Relaxed structures: P-3m1 Nd2O3(01-11) on P-3m1 Er2O2Se(0001)

2 cells of Nd2O3(01-11) on 4 of Er2O2Se(0001), with [2-1-10] along [11-20]; the film is strained by −1.9% and −4.7% in the plane and +4.6% along its normal. The learned potential PET-MAD placed the film on the substrate, for up to three pairs of terminations. DFT then relaxed up to 6 Å on each side of the interface, with the rest of the substrate held and the rest of the film rigid, and the same atoms of each slab alone.

The interface (24 Er, 28 Nd, 66 O and 12 Se atoms), relaxed in r2SCAN+rVV10:
130
Lattice="3.7672 0 0 0 13.0499 0 0 0 56" pbc="T T F"
O 0 2.175 7.458
O 1.884 5.437 7.458
O 0 8.7 7.458
O 1.884 11.962 7.458
Er 1.882 1.087 8.042
Er 3.766 4.349 8.042
Er 1.882 7.612 8.042
Er 3.766 10.874 8.042
Se 0 0.002 10.046
Se 1.883 3.264 10.046
Se 0 6.527 10.046
Se 1.883 9.789 10.046
Er 3.764 2.174 12.049
Er 1.88 5.436 12.049
Er 3.763 8.699 12.049
Er 1.88 11.961 12.049
O 1.884 1.087 12.641
O 0 4.35 12.641
O 1.884 7.612 12.641
O 0 10.875 12.641
O 0 2.175 14.325
O 1.884 5.438 14.325
O 0 8.7 14.325
O 1.884 11.962 14.325
Er 1.884 1.087 14.882
Er 0 4.35 14.882
Er 1.884 7.612 14.882
Er 0 10.875 14.882
Se 0 0 16.839
Se 1.884 3.263 16.839
Se 0 6.525 16.839
Se 1.884 9.787 16.839
Er 0 2.175 18.796
Er 1.884 5.438 18.796
Er 0 8.7 18.796
Er 1.884 11.962 18.796
O 1.884 1.087 19.353
O 0 4.35 19.353
O 1.884 7.612 19.353
O 0 10.875 19.353
O 0 2.175 21.037
O 1.884 5.438 21.037
O 0 8.7 21.037
O 1.884 11.962 21.037
Er 1.882 1.087 21.596
Er 0.009 4.355 21.589
Er 1.885 7.612 21.596
Er 3.758 10.88 21.589
Se 1.953 3.289 23.549
Se 0.017 6.519 23.547
Se 1.814 9.814 23.549
Se 3.75 13.044 23.547
Er 0.141 2.186 25.459
Er 3.626 8.711 25.458
Er 2.016 5.46 25.562
Er 1.751 11.985 25.562
O 2.037 1.091 26.012
O 1.728 7.616 26.012
O 0.181 4.363 26.103
O 3.585 10.888 26.102
O 0.222 2.17 27.702
O 3.543 8.695 27.702
O 2.202 5.533 27.876
O 1.564 12.058 27.876
Nd 2.113 1.176 28.422
Nd 1.652 7.701 28.422
Nd 0.315 4.285 28.509
Nd 3.451 10.809 28.509
O 2.299 3.255 29.742
O 1.466 9.779 29.742
O 3.042 0.226 30.446
O 0.723 6.75 30.445
Nd 2.642 5.641 31.61
Nd 1.123 12.166 31.61
Nd 2.903 2.317 31.798
Nd 0.862 8.842 31.798
O 0.786 4.086 32.023
O 2.978 10.611 32.023
O 1.043 1.228 32.601
O 2.723 7.753 32.601
O 2.823 5.308 33.815
O 0.939 11.833 33.815
Nd 0.941 4.156 34.602
Nd 2.824 10.681 34.602
O 2.825 2.511 34.769
O 0.941 9.036 34.769
Nd 0.942 0.866 34.936
Nd 2.826 7.39 34.936
O 0.943 6.24 35.725
O 2.826 12.765 35.725
O 0.939 3.768 36.855
O 2.823 10.293 36.855
Nd 2.824 2.615 37.642
Nd 0.941 9.14 37.642
O 0.941 0.97 37.809
O 2.825 7.495 37.809
Nd 0.942 5.85 37.977
Nd 2.826 12.375 37.977
O 2.826 4.699 38.766
O 0.943 11.224 38.766
O 2.823 2.227 39.895
O 0.939 8.752 39.895
Nd 0.941 1.075 40.682
Nd 2.824 7.6 40.682
O 0.941 5.955 40.849
O 2.825 12.48 40.849
Nd 2.826 4.309 41.017
Nd 0.942 10.834 41.017
O 0.943 3.159 41.806
O 2.826 9.684 41.806
O 0.938 0.562 42.977
O 2.822 7.087 42.977
Nd 0.938 5.96 43.826
Nd 2.822 12.485 43.826
O 2.823 4.28 44.109
O 0.939 10.805 44.109
Nd 0.939 2.588 44.178
Nd 2.823 9.113 44.178
O 2.824 1.459 45.029
O 0.941 7.984 45.029
O 0.938 5.468 46.081
O 2.821 11.992 46.081
Nd 2.821 4.324 46.873
Nd 0.937 10.848 46.873
O 0.934 2.702 47.099
O 2.818 9.227 47.099
Nd 2.822 0.903 47.391
Nd 0.939 7.428 47.391
O 2.823 6.231 48.088
O 0.939 12.756 48.088

The strained slab of P-3m1 Nd2O3(01-11) alone (28 Nd and 42 O atoms), relaxed in r2SCAN+rVV10:
70
Lattice="3.7672 0 0 0 13.0499 0 0 0 33.6" pbc="T T F"
O 0.933 2.309 6.747
O 2.817 8.834 6.747
Nd 2.817 1.181 7.47
Nd 0.933 7.705 7.47
O 2.817 5.875 7.783
O 0.933 12.4 7.782
Nd 0.933 4.22 7.966
Nd 2.817 10.745 7.966
O 2.816 3.126 8.701
O 0.933 9.651 8.701
O 2.817 0.624 9.742
O 0.933 7.149 9.742
Nd 2.816 6.04 10.505
Nd 0.933 12.565 10.505
O 0.933 4.318 10.597
O 2.817 10.843 10.597
Nd 2.817 2.628 10.915
Nd 0.933 9.153 10.915
O 0.933 1.544 11.709
O 2.817 8.069 11.709
O 2.815 5.442 12.805
O 0.932 11.967 12.805
Nd 0.933 4.289 13.592
Nd 2.817 10.814 13.592
O 2.817 2.645 13.759
O 0.933 9.169 13.759
Nd 0.935 0.999 13.927
Nd 2.818 7.524 13.927
O 0.935 6.373 14.716
O 2.819 12.899 14.716
O 0.932 3.902 15.845
O 2.815 10.427 15.845
Nd 2.817 2.749 16.632
Nd 0.933 9.274 16.632
O 0.933 1.104 16.799
O 2.817 7.629 16.799
Nd 0.935 5.984 16.967
Nd 2.818 12.509 16.967
O 2.819 4.833 17.756
O 0.935 11.358 17.756
O 2.815 2.361 18.886
O 0.932 8.886 18.886
Nd 0.933 1.208 19.672
Nd 2.817 7.733 19.672
O 0.933 6.088 19.839
O 2.817 12.613 19.839
Nd 2.818 4.443 20.007
Nd 0.935 10.968 20.007
O 0.935 3.293 20.796
O 2.819 9.817 20.796
O 0.931 0.696 21.967
O 2.814 7.221 21.967
Nd 0.931 6.094 22.816
Nd 2.814 12.619 22.816
O 2.815 4.414 23.099
O 0.932 10.939 23.099
Nd 0.932 2.721 23.168
Nd 2.815 9.246 23.168
O 2.817 1.593 24.019
O 0.933 8.118 24.019
O 0.93 5.601 25.071
O 2.814 12.126 25.071
Nd 2.813 4.457 25.863
Nd 0.93 10.982 25.863
O 0.926 2.836 26.089
O 2.81 9.361 26.089
Nd 2.814 1.037 26.381
Nd 0.931 7.562 26.381
O 2.815 6.365 27.078
O 0.932 12.89 27.078
